Relaxed structures from a DFT study of one Sn atom on free-standing pristine monolayer 1H-TaS2

They can include metastable forms and reference structures, such as a clean host or a free molecule. Learned potentials proposed many of the starting structures, and made any amorphous part.

A slab (S32SnTa16), relaxed in rev-vdW-DF2:
49
Lattice="13.3021 0 0 -6.6511 11.52 0 0 0 17" pbc="T T F"
S 1.664 0.964 6.061
S 4.98 0.975 6.103
S 8.308 0.963 6.057
S 11.634 0.973 6.136
S -0.009 3.841 6.096
S 3.329 3.838 6.089
S 6.634 3.84 6.102
S 9.981 3.836 6.083
S -1.66 6.718 6.062
S 1.658 6.727 6.096
S 4.985 6.716 6.062
S 8.307 6.726 6.1
S -3.334 9.603 6.1
S 0.006 9.598 6.083
S 3.312 9.599 6.135
S 6.654 9.598 6.127
Ta 0.062 1.914 7.649
Ta 9.91 1.919 7.648
Ta -1.674 4.82 7.647
Ta 1.679 4.79 7.647
Ta 8.318 4.777 7.646
Ta 3.362 7.629 7.649
Ta 6.614 7.638 7.649
Ta -3.295 7.663 7.646
Ta -0.024 7.68 7.647
Ta -4.971 10.613 7.649
Ta -1.641 10.567 7.646
Ta 1.631 10.618 7.648
Ta 4.993 10.557 7.646
Ta 3.295 1.919 7.657
Ta 6.684 1.902 7.656
Ta 4.975 4.827 7.657
S 4.981 0.973 9.206
S 11.636 1.015 9.218
S -0.005 3.846 9.205
S 3.328 3.838 9.221
S 6.636 3.839 9.207
S 9.977 3.84 9.215
S -1.661 6.719 9.235
S 1.655 6.721 9.204
S 8.311 6.718 9.198
S -3.326 9.603 9.199
S 0 9.6 9.216
S 3.276 9.575 9.219
S 6.699 9.572 9.225
S 1.675 0.97 9.253
S 8.3 0.968 9.257
S 4.985 6.704 9.254
Sn 4.982 10.564 10.944

A slab (S32SnTa16), relaxed in rev-vdW-DF2:
49
Lattice="13.3021 0 0 -6.6511 11.52 0 0 0 17" pbc="T T F"
S 6.652 3.839 6.043
S -0.004 3.861 6.04
S -3.306 9.588 6.033
S 3.305 9.592 6.039
S 1.671 0.976 6.106
S 5.003 0.96 6.06
S 8.293 0.967 6.076
S 11.619 0.972 6.09
S 3.327 3.853 6.077
S 9.96 3.854 6.077
S -1.673 6.721 6.076
S 1.661 6.721 6.066
S 4.977 6.711 6.077
S 8.32 6.707 6.06
S -0.006 9.608 6.077
S 6.641 9.584 6.107
Ta 3.392 1.934 7.628
Ta 9.94 1.94 7.628
Ta -0.013 1.972 7.592
Ta 6.634 1.961 7.639
Ta -1.656 4.782 7.629
Ta 1.654 4.791 7.627
Ta 5.034 4.774 7.637
Ta 8.269 4.794 7.639
Ta 6.671 7.614 7.628
Ta -3.348 7.695 7.628
Ta 0.006 7.675 7.628
Ta 3.329 7.691 7.627
Ta -4.929 10.526 7.589
Ta 4.935 10.546 7.592
Ta -1.688 10.572 7.628
Ta 1.682 10.563 7.629
S 1.652 0.956 9.171
S 5.002 0.958 9.209
S 8.295 0.965 9.194
S 11.64 0.96 9.19
S -0.002 3.839 9.205
S 6.651 3.84 9.238
S 3.325 3.852 9.191
S 9.963 3.853 9.193
S -1.674 6.721 9.184
S 1.664 6.719 9.192
S 4.977 6.714 9.191
S 8.322 6.708 9.21
S -3.325 9.599 9.21
S -0.006 9.608 9.183
S 3.325 9.601 9.205
S 6.649 9.611 9.171
Sn -6.64 11.513 10.967

A slab (S32SnTa16), relaxed in rev-vdW-DF2:
49
Lattice="13.3021 0 0 -6.6511 11.52 0 0 0 17" pbc="T T F"
S 5.007 0.906 6.033
S 11.618 0.911 6.039
S 1.658 6.697 6.042
S 8.313 6.676 6.044
S 1.655 0.903 6.115
S 8.308 0.928 6.084
S -0.016 3.818 6.085
S 3.331 3.821 6.097
S 6.666 3.805 6.054
S 9.954 3.811 6.067
S -1.678 6.693 6.083
S 4.991 6.692 6.086
S -3.318 9.551 6.053
S -0.012 9.566 6.067
S 3.326 9.566 6.061
S 6.639 9.554 6.068
Ta -0.058 1.878 7.589
Ta 3.392 1.861 7.588
Ta 6.619 1.901 7.627
Ta 10.002 1.897 7.627
Ta -1.701 4.766 7.626
Ta 1.653 4.806 7.593
Ta 5.05 4.759 7.627
Ta 8.299 4.793 7.638
Ta -3.377 7.646 7.637
Ta 0.012 7.638 7.627
Ta 3.313 7.643 7.626
Ta 6.704 7.629 7.636
Ta -4.97 10.437 7.627
Ta -1.684 10.529 7.626
Ta 1.666 10.501 7.626
Ta 4.996 10.526 7.625
S 1.662 0.932 9.159
S 4.988 0.918 9.206
S 8.31 0.927 9.172
S 11.639 0.92 9.201
S 0.001 3.803 9.195
S 3.316 3.8 9.181
S 6.667 3.801 9.213
S 9.956 3.808 9.199
S -1.675 6.691 9.182
S 1.66 6.678 9.201
S 4.989 6.691 9.18
S 8.313 6.677 9.233
S -3.315 9.552 9.213
S -0.013 9.565 9.189
S 3.329 9.565 9.194
S 6.638 9.557 9.197
Sn 1.67 2.814 10.967

A slab (S32SnTa16), relaxed in rev-vdW-DF2:
49
Lattice="13.3021 0 0 -6.6511 11.52 0 0 0 17" pbc="T T F"
Sn 5.021 10.556 6.063
S 1.679 0.98 7.776
S 5.003 0.975 7.776
S 8.297 0.981 7.77
S 11.652 1.03 7.769
S 0.012 3.849 7.787
S 3.337 3.848 7.812
S 6.656 3.841 7.77
S 9.977 3.857 7.815
S -1.664 6.732 7.791
S 1.673 6.723 7.792
S 4.989 6.714 7.776
S 8.331 6.72 7.785
S -3.307 9.604 7.78
S -0.003 9.613 7.817
S 3.279 9.573 7.763
S 6.707 9.581 7.805
Ta 4.971 10.578 9.35
Ta 0.049 1.932 9.361
Ta 3.348 1.896 9.355
Ta 6.65 1.939 9.35
Ta 9.949 1.904 9.356
Ta -1.63 4.812 9.36
Ta 1.663 4.807 9.362
Ta 5.036 4.809 9.354
Ta 8.277 4.814 9.361
Ta 6.658 7.616 9.361
Ta -3.328 7.697 9.358
Ta 0.013 7.666 9.36
Ta 3.354 7.658 9.36
Ta -4.916 10.604 9.362
Ta -1.689 10.598 9.361
Ta 1.68 10.609 9.356
S 1.67 0.978 10.931
S 5.007 0.976 10.931
S 8.307 0.975 10.927
S 11.65 0.971 10.884
S 0.005 3.842 10.931
S 3.337 3.848 10.9
S 6.657 3.838 10.937
S 9.98 3.849 10.899
S -1.665 6.732 10.926
S 1.676 6.733 10.925
S 4.986 6.724 10.93
S 8.33 6.727 10.932
S -3.314 9.602 10.936
S 0.006 9.613 10.898
S 3.332 9.605 10.89
S 6.657 9.61 10.854
